Relaxed structures: amorphous Zn42In38Si20 oxide

A learned potential made each cell by melting and quenching, and DFT then relaxed it at 0 K.

A cell of the glass, with its volume free (In16O58Si8Zn18), relaxed in r2SCAN+rVV10:
100
Lattice="10.7716 0 0 0 10.7716 0 0 0 10.7716" pbc="T T T"
O 2.757 4.965 0.424
O 5.036 2.085 0.53
Zn 2.786 7.01 0.494
O 1.177 7.972 0.493
O 10.604 0.178 0.553
In 9.908 7.438 0.634
O 6.839 0.252 0.734
O 6.162 8.473 0.67
Zn 0.957 1.799 0.777
In 0.736 4.572 0.837
O 7.975 6.419 1.087
In 1.669 9.832 1.091
O 5.625 5.04 1.172
Zn 8.848 10.678 1.19
Si 6.04 1.462 1.618
In 7.578 4.412 1.629
O 8.964 8.829 1.834
O 3.58 9.79 1.983
O 0.467 2.968 2.168
In 3.967 4.919 2.341
O 10.765 5.948 2.282
Zn 7.328 7.92 2.27
O 3.277 6.944 2.38
O 6.929 2.513 2.461
O 5.455 0.555 2.902
O 2.913 1.517 2.862
Si 3.81 0.218 3.053
O 8.927 0.417 3.094
O 1.059 9.051 3.186
Zn 4.256 8.287 3.385
Zn 9.981 9.383 3.434
In 1.526 6.858 3.602
O 7.889 4.761 3.7
O 2.427 4.619 3.76
O 6.117 8.039 3.753
In 1.531 2.676 3.98
O 5.205 4.805 4.148
In 9.894 5.045 4.06
Zn 9.442 1.786 4.259
In 7.278 10.464 4.295
Zn 6.542 6.198 4.454
O 3.716 10.201 4.489
O 8.579 8.906 4.609
In 6.606 3.184 4.677
O 10.413 3.233 4.808
Zn 1.77 9.714 4.902
O 10.748 6.601 5.01
O 3.125 7.499 5.005
O 1.238 0.792 5.214
O 7.819 1.498 5.357
Zn 3.651 4.176 5.361
O 4.822 2.348 5.456
Zn 9.544 7.879 5.936
Zn 4.553 0.468 5.96
O 7.586 6.668 6.031
O 2.238 2.93 6.109
O 0.599 8.956 6.243
O 6.235 10.303 6.153
Zn 6.71 8.387 6.334
Si 3.637 7.115 6.485
Si 1.869 1.406 6.6
O 6.806 3.739 6.708
O 3.863 5.539 6.811
O 4.898 8.003 7.035
O 3.148 0.584 7.275
Zn 5.088 3.019 7.325
O 8.483 9.065 7.307
In 7.441 0.783 7.428
O 2.524 7.639 7.608
In 7.47 5.391 7.68
Si 1.036 8.348 7.66
O 0.79 1.514 7.813
O 10.67 7.173 7.944
O 9.49 4.735 8.083
O 1.44 5.093 8.399
Zn 1.478 3.168 8.541
O 5.844 1.65 8.567
Si 10.715 5.68 8.63
O 8.949 1.219 8.73
O 3.522 3.129 8.668
Zn 4.043 8.64 8.732
Si 8.213 8.64 8.838
O 1.262 9.432 8.806
In 3.586 5.181 9.034
O 7.563 7.142 8.978
O 5.83 4.912 9.094
In 10.656 0.107 9.192
O 7.011 9.721 9.223
Zn 9.309 3.053 9.349
In 3.86 1.201 9.482
O 9.423 8.93 9.844
Zn 6.202 3.122 9.924
O 4.149 7.05 9.873
O 4.614 10.046 9.948
O 0.329 3.062 10.138
O 10.455 5.82 10.232
In 6.179 6.508 10.538
O 2.217 0.709 10.6
O 7.95 3.423 10.641
Si 6.103 9.815 10.57

A cell of the glass, with its volume free (In16O59Si9Zn17), relaxed in r2SCAN+rVV10:
101
Lattice="10.9139 0 0 0 10.9139 0 0 0 10.9139" pbc="T T T"
O 6.122 5.241 0.019
O 6.329 10.365 0.197
O 4.94 2.07 0.609
O 2.269 7.78 0.578
Zn 0.544 1.93 0.689
Si 10.147 6.122 0.733
O 7.905 2.614 0.764
O 8.619 5.61 0.761
O 5.309 7.88 1.045
Si 3.394 1.738 1.106
Zn 5.07 4.137 1.181
O 3.479 5.201 1.289
O 8.222 8.684 1.346
O 3.307 0.125 1.437
Zn 6.889 6.672 1.368
In 5.079 9.906 1.76
Zn 6.614 1.808 1.951
O 0.144 3.179 2.044
Zn 9.163 3.218 2.12
In 3.58 7.09 2.094
O 0.519 0.469 2.29
O 10.674 6.286 2.254
O 3.181 2.637 2.438
O 8.829 1.136 2.774
O 6.049 3.544 2.792
In 8.031 9.996 2.869
O 6.233 0.238 3.055
O 3.763 9.002 3.066
In 2.081 10.264 3.058
Si 10.24 0.626 3.407
O 6.816 6.699 3.409
O 8.98 4.557 3.546
In 1.369 2.875 3.708
Si 10.268 5.59 3.696
O 9.866 10.027 3.911
Zn 7.117 4.789 3.995
O 3.143 6.514 4.009
In 4.492 3.254 4.146
O 0.604 4.807 4.332
O 2.541 0.914 4.351
O 10.677 1.656 4.596
O 7.242 9.122 4.614
O 9.885 6.781 4.734
Si 6.81 7.566 4.815
O 1.539 9.186 4.763
Zn 10.621 8.537 4.965
Zn 6.225 0.104 5.125
O 2.751 3.518 5.122
In 3.43 8.274 5.072
Zn 2.248 5.352 5.22
O 4.778 1.698 5.543
O 5.929 4.181 5.472
O 5.33 7.563 5.523
Si 3.481 0.686 5.632
O 4.415 10.204 5.576
O 7.501 6.647 5.996
In 9.376 2.143 6.192
O 7.394 1.269 6.293
Zn 9.231 5.946 6.452
O 9.737 4.067 6.687
In 5.526 5.836 6.697
O 3.308 5.967 6.776
O 10.64 8.788 6.861
O 2.656 0.456 7.022
Zn 5.952 2.666 6.987
Zn 1.276 9.943 6.965
O 2.949 8.527 7.191
O 9.894 0.6 7.436
Zn 4.195 10.045 7.684
Si 3.061 7.075 7.948
In 8.094 10.702 7.996
O 6.372 4.7 8.192
O 6.17 9.958 8.213
O 4.703 2.141 8.431
O 9.634 6.174 8.404
O 0.948 2.6 8.468
In 10.716 4.279 8.596
Zn 2.835 2.63 8.833
O 1.686 6.897 8.807
O 4.489 7.042 8.795
In 10.736 8.079 8.756
Zn 0.239 0.807 8.923
O 0.988 9.907 9.14
O 7.548 1.379 9.336
O 3.097 4.506 9.318
O 8.939 3.602 9.502
Zn 4.896 4.881 9.471
O 9.052 9.503 9.541
In 7.82 5.386 9.619
O 3.993 9.998 9.666
In 5.509 0.809 9.763
In 5.599 8.573 9.893
O 7.456 7.527 10.05
Si 8.603 2.198 10.264
Zn 2.33 9.322 10.364
O 9.996 1.385 10.478
O 0.204 5.202 10.712
In 2.208 5.778 10.664
Si 8.632 8.482 10.713
O 2.324 1.988 10.838
O 10.076 7.608 10.856

A cell of the glass, with its volume free (In16O58Si8Zn18), relaxed in r2SCAN+rVV10:
100
Lattice="10.8106 0 0 0 10.8106 0 0 0 10.8106" pbc="T T T"
Si 6.542 6.668 0.089
In 0.025 0.39 0.435
O 0.038 6.656 0.481
O 4.311 10.576 0.461
O 6.773 2.191 0.596
Zn 5.473 3.722 0.649
In 2.391 3.098 0.68
O 6.686 5.244 0.865
O 9.775 9.356 0.877
O 6.819 7.969 1.052
O 1.81 9.585 1.151
Zn 5.682 9.522 1.345
O 9.557 1.95 1.48
O 1.431 1.436 1.728
Zn 10.329 5.442 1.842
O 4.034 3.551 2.015
O 1.168 4.218 1.987
In 0.554 8.203 1.989
O 7.191 10.5 2.26
In 3.009 10.806 2.323
O 4.591 6.381 2.492
In 7.602 1.744 2.558
In 8.405 8.915 2.569
O 9.497 7.203 2.661
Zn 6.219 5.45 2.817
In 2.899 5.244 2.879
O 4.539 9.498 3.025
In 10.786 2.72 3.117
O 1.574 6.87 3.233
O 6.672 3.64 3.3
O 9.763 4.671 3.493
O 10.454 9.54 3.62
Zn 4.754 7.748 3.761
O 3.424 1.266 3.879
In 4.795 2.805 3.951
O 8.947 2.163 4.215
O 6.823 8.504 4.209
Zn 5.864 10.275 4.222
O 6.299 1.271 4.315
Zn 10.252 6.469 4.3
O 7.001 5.944 4.647
O 2.104 9.646 4.62
O 3.59 4.354 4.654
In 8.185 4.132 4.845
O 0.446 0.879 4.939
Zn 2.251 7.658 4.923
Si 0.529 10.056 4.852
O 0.827 3.337 5.124
Si 7.359 7.384 5.288
Zn 3.335 0.239 5.479
O 4.01 7.148 5.452
O 8.954 7.612 5.468
Zn 7.794 1.306 5.6
O 0.806 6.664 5.796
Si 0.943 2.006 6.003
Zn 0.468 4.835 6.311
Zn 3.88 5.161 6.3
O 4.985 10.491 6.293
O 7.133 3.034 6.359
O 0.21 9.581 6.387
O 9.329 4.97 6.46
O 2.356 1.567 6.639
O 6.682 7.666 6.758
O 8.391 0.116 6.929
In 10.321 7.69 7.036
O 4.607 3.437 7.147
Zn 4.766 7.559 7.191
O 10.733 2.023 7.368
Zn 7.546 9.2 7.516
Si 6.176 3.347 7.638
Si 4.83 10.319 7.905
O 1.241 4.141 7.987
O 3.825 6.034 8.025
In 10.293 10.739 8.044
O 3.973 8.973 8.208
O 6.619 4.728 8.339
In 3.163 2.551 8.382
In 8.569 5.243 8.384
O 9.244 8.893 8.428
Zn 7.627 0.806 8.64
O 3.921 0.599 8.7
O 6.306 2.122 8.698
Si 0.231 3.065 8.695
O 10.346 6.455 8.702
O 6.27 10.145 8.676
O 9.663 3.64 9.362
O 0.913 10.305 9.483
Si 3.614 6.308 9.62
O 9.265 0.868 9.676
O 1.219 2.323 9.753
Zn 1.086 5.999 9.797
O 7.784 6.733 9.809
O 2.508 7.499 9.856
In 2.801 9.573 9.978
O 5.063 6.754 10.22
In 9.465 7.888 10.234
Zn 5.274 1.225 10.316
O 4.075 2.8 10.258
O 2.762 5.084 10.326
Zn 8.567 2.472 10.639

A cell of the glass, with its volume free (In16O60Si9Zn18), relaxed in r2SCAN+rVV10:
103
Lattice="10.8533 0 0 0 10.8533 0 0 0 10.8533" pbc="T T T"
Zn 4.165 1.221 0.042
Zn 1.291 10.552 0.194
In 9.039 0.473 0.409
O 9.901 2.392 0.449
O 0.056 7.592 0.364
Si 8.981 3.725 0.535
O 10.065 4.961 0.508
Zn 3.913 8.892 0.677
Si 1.574 7.663 0.915
O 2.128 4.009 0.983
O 4.49 2.764 1.236
Zn 6.38 10.506 1.235
O 2.041 9.175 1.277
O 4.494 10.643 1.314
O 1.314 1.313 1.42
In 5.984 4.312 1.448
In 9.123 7.984 1.393
Zn 6.09 7.625 1.466
O 9.912 9.923 1.728
Zn 0.612 5.048 1.79
O 7.987 3.739 1.853
O 7.709 0.903 1.992
Si 3.329 3.569 2.055
O 7.374 8.941 2.065
O 1.654 6.665 2.163
O 6.519 6.067 2.527
O 4.443 8.12 2.488
O 4.131 4.86 2.552
Si 1.372 1.647 2.992
Zn 3.501 9.839 3.117
O 2.681 2.667 3.264
O 9.458 7.096 3.333
Zn 8.134 2.333 3.355
In 8.593 10.297 3.368
O 0.093 2.514 3.502
Zn 4.599 6.513 3.539
O 0.505 4.98 3.698
O 1.686 0.387 3.903
In 7.786 5.72 4.108
In 1.58 6.744 4.216
O 6.442 1.987 4.343
O 2.288 8.724 4.3
O 4.402 0.218 4.458
Si 10.604 3.782 4.472
O 8.974 3.984 4.491
O 9.127 1.072 4.58
O 9.933 9.315 4.838
O 6.938 10.167 4.84
Si 9.647 7.723 4.866
Si 5.906 0.565 4.977
O 6.275 4.723 5.089
O 3.305 6.138 5.077
Zn 3.488 1.729 5.337
O 0.038 6.994 5.635
O 8.26 7.249 5.56
O 5.416 7.482 5.617
Zn 3.731 8.292 5.636
In 1.223 10.108 5.581
O 0.292 3.811 6.015
In 6.841 3.077 6.193
Zn 6.887 8.52 6.23
In 8.904 0.314 6.434
In 4.777 5.505 6.379
O 3.697 3.384 6.466
O 5.719 1.086 6.552
O 2.253 0.991 6.703
Zn 10.641 5.542 6.939
O 2.518 9.028 6.892
O 10.718 10.462 7.24
In 1.763 2.977 7.347
O 8.21 2.082 7.401
O 7.675 9.847 7.478
O 5.958 4.379 7.771
O 9.068 5.303 8.125
Zn 2.057 7.642 8.201
Zn 2.854 10.573 8.232
Zn 4.591 3.009 8.314
O 4.028 6.845 8.348
O 6.569 7.488 8.327
O 1.007 6.062 8.397
O 4.743 9.532 8.449
In 6.307 0.228 8.474
Zn 9.238 3.3 8.478
O 0.234 2.933 8.733
O 9.832 8.43 8.718
Si 10.795 9.732 8.718
Si 5.112 8.001 8.899
O 2.886 3.638 9.148
In 7.106 5.535 9.184
O 1.446 9.291 9.163
Zn 7.962 8.696 9.265
O 5.319 1.687 9.423
In 10.168 6.437 9.611
O 10.474 0.008 9.854
O 2.499 0.863 9.895
In 3.442 5.406 9.992
O 8.023 3.792 10.08
O 7.394 10.37 10.254
In 1.245 2.53 10.464
O 5.452 5.202 10.52
O 8.238 7.035 10.518
O 5.274 8.018 10.521
O 2.589 7.129 10.626

A cell of the glass, with its volume free (In16O57Si8Zn17), relaxed in r2SCAN+rVV10:
98
Lattice="10.7605 0 0 0 10.7605 0 0 0 10.7605" pbc="T T T"
O 8.431 3.376 0.299
Zn 7.32 7.264 0.431
Zn 3.904 8.226 0.354
O 9.072 6.249 0.474
In 6.244 10.168 0.557
Si 2.608 5.537 0.932
O 1.169 6.285 0.946
In 0.555 8.898 1.319
Zn 3.088 0.108 1.373
O 2.221 1.752 1.367
O 10.759 3.509 1.359
O 10.17 0.018 1.49
O 3.841 6.567 1.475
O 2.595 9.02 1.6
O 5.673 2.988 1.685
Zn 10.177 5.492 1.838
In 5.524 5.103 1.927
O 2.866 4.403 2.081
Zn 3.716 2.537 2.302
O 6.802 6.719 2.257
O 7.188 0.244 2.391
O 5.332 8.969 2.397
In 0.447 1.74 2.522
Zn 7.299 2.222 2.585
O 10.164 8.318 2.839
Zn 8.941 9.933 3.021
In 3.426 7.907 3.246
Si 6.294 7.894 3.231
O 3.879 0.433 3.308
O 1.19 0.114 3.623
O 8.944 2.295 3.653
O 10.463 5.364 3.686
O 7.57 8.663 3.768
Zn 5.73 10.73 3.757
O 5.712 4.717 3.999
In 2.032 4.613 4.066
O 2.079 6.663 4.128
Si 2.632 0.009 4.301
O 0.934 2.869 4.274
O 3.715 3.054 4.279
O 5.18 7.343 4.321
O 6.215 2.05 4.41
In 0.119 7.259 4.443
Zn 9.89 3.731 4.576
Si 5.244 3.325 4.747
O 2.832 9.199 4.729
O 9.223 10.305 5.106
In 8.037 1.237 5.307
Zn 8.051 8.615 5.619
O 6.494 10.352 5.628
O 2.785 0.64 5.814
In 5.488 5.966 5.945
O 9.918 7.866 6.137
O 2.217 4.529 6.183
O 7.284 6.866 6.151
In 1.876 2.446 6.257
O 5.417 3.812 6.3
O 10 4.409 6.371
Zn 3.094 9.572 6.657
In 10.538 10.219 6.722
O 0.093 1.514 6.848
In 8.93 6.036 7.043
O 4.797 8.866 7.039
Si 5.904 10.079 7.134
O 7.994 1.882 7.214
O 1.445 9.263 7.591
Zn 6.569 3.055 7.687
O 5.226 0.611 7.776
O 4.463 6.025 7.847
In 9.671 2.964 7.864
O 7.103 9.271 7.956
O 7.937 4.485 8.206
In 2.414 4.978 8.163
O 2.621 2.782 8.255
O 1.143 6.675 8.449
O 9.474 10.009 8.525
O 8.823 7.307 8.719
Zn 4.882 7.784 8.655
Si 1.544 8.217 8.868
Si 8.381 8.848 8.895
In 4.014 1.582 9.163
O 5.446 3.104 9.288
Zn 4.986 4.974 9.441
O 3.072 8.3 9.367
O 10.467 4.422 9.533
O 10.281 1.961 9.795
Zn 10.533 6.459 9.947
Zn 8.024 5.049 10.018
O 0.481 8.583 10.054
O 3.094 5.061 10.207
O 7.273 0.863 10.288
In 9.235 0.309 10.408
O 5.687 8.287 10.376
O 8.178 9.064 10.531
O 4.395 0.282 10.736
Zn 6.638 2.595 10.722
Si 10.044 3.32 10.688
O 6.255 5.497 10.738

A cell of the glass, with its volume free (In16O58Si8Zn18), relaxed in r2SCAN+rVV10:
100
Lattice="10.8215 0 0 0 10.8215 0 0 0 10.8215" pbc="T T T"
O 6.781 5.027 0.248
O 6.24 8.107 0.175
Si 1.644 2.849 0.299
In 8.004 2.998 0.271
O 0.486 1.716 0.528
In 10.76 5.623 0.812
O 2.95 2.067 0.927
O 4.428 4.003 0.892
In 4.72 9.349 0.898
O 2.726 10.125 0.929
O 6.388 2.064 1.108
O 0.491 7.663 1.153
O 1.462 4.145 1.319
In 7.536 6.753 1.272
O 8.272 8.833 1.599
Si 10.638 1.409 1.992
Zn 1.873 8.646 2.024
O 10.252 10.639 1.965
O 9.335 2.372 2.086
O 3.697 7.778 2.056
In 3.2 3.985 2.537
In 2.908 0.729 2.574
Si 8.988 9.83 2.621
O 4.893 10.593 2.57
O 9.821 5.516 2.715
In 6.194 1.413 3.072
O 7.985 0.13 3.247
O 0.924 1.681 3.186
O 4.414 5.534 3.305
O 7.323 6.351 3.307
O 4.154 2.327 3.538
In 8.982 3.824 3.539
Si 3.776 7.039 3.502
O 7.048 3.281 3.639
O 2.376 9.854 3.681
Zn 9.86 7.075 3.829
Zn 6.132 4.889 3.948
O 9.367 8.919 3.929
O 2.306 6.896 4.164
Zn 4.393 9.848 4.433
O 2.321 4.025 4.533
O 4.801 7.879 4.488
Zn 6.722 7.52 4.606
O 5.946 0.302 4.985
Zn 4.18 3.487 5.223
In 7.925 10.204 5.24
In 1.013 2.598 5.331
O 9.757 3.016 5.295
Zn 1.466 10.084 5.281
O 10.518 6.666 5.589
In 1.792 5.698 5.823
O 5.631 4.75 5.86
O 7.093 8.554 6.078
O 9.155 0.605 6.212
O 0.049 9.346 6.279
O 3.573 9.992 6.347
O 1.358 0.898 6.386
Zn 5.8 1.519 6.467
Si 9.011 2.194 6.556
O 7.439 2.599 6.554
Si 10.811 7.804 6.74
O 4.11 2.424 6.81
Zn 5.037 6.26 6.883
Zn 5.521 9.372 6.948
O 1.143 4.002 6.972
O 1.545 7.38 7.15
Zn 3.103 0.807 7.328
O 3.343 5.375 7.441
Zn 10.542 0.15 7.691
Zn 2.841 8.807 7.683
O 6.217 0.141 7.758
In 6.816 4.111 7.847
O 4.612 7.917 7.8
O 9.935 2.18 7.89
O 8.818 4.711 7.899
Zn 2.971 3.502 8.028
O 9.871 7.747 8.053
O 6.612 6.185 8.213
Zn 8.527 6.471 8.602
In 10.62 4.043 8.678
In 2.622 6.37 9.129
Si 6.886 0.392 9.226
O 3.292 1.065 9.204
O 5.176 3.782 9.292
Zn 5.644 7.42 9.342
O 0.348 10.194 9.307
O 7.184 2.011 9.356
O 8.231 10.349 9.352
O 2.386 8.41 9.538
O 1.742 3.363 9.598
O 0.667 5.96 9.641
In 0.183 8.196 9.899
Zn 2.06 10.625 10.008
O 4.378 6.165 10.242
O 5.699 10.78 10.318
In 4.769 1.921 10.525
O 8.914 7.098 10.489
Zn 8.101 8.958 10.507
O 9.677 4.073 10.645
Si 5.205 4.819 10.604
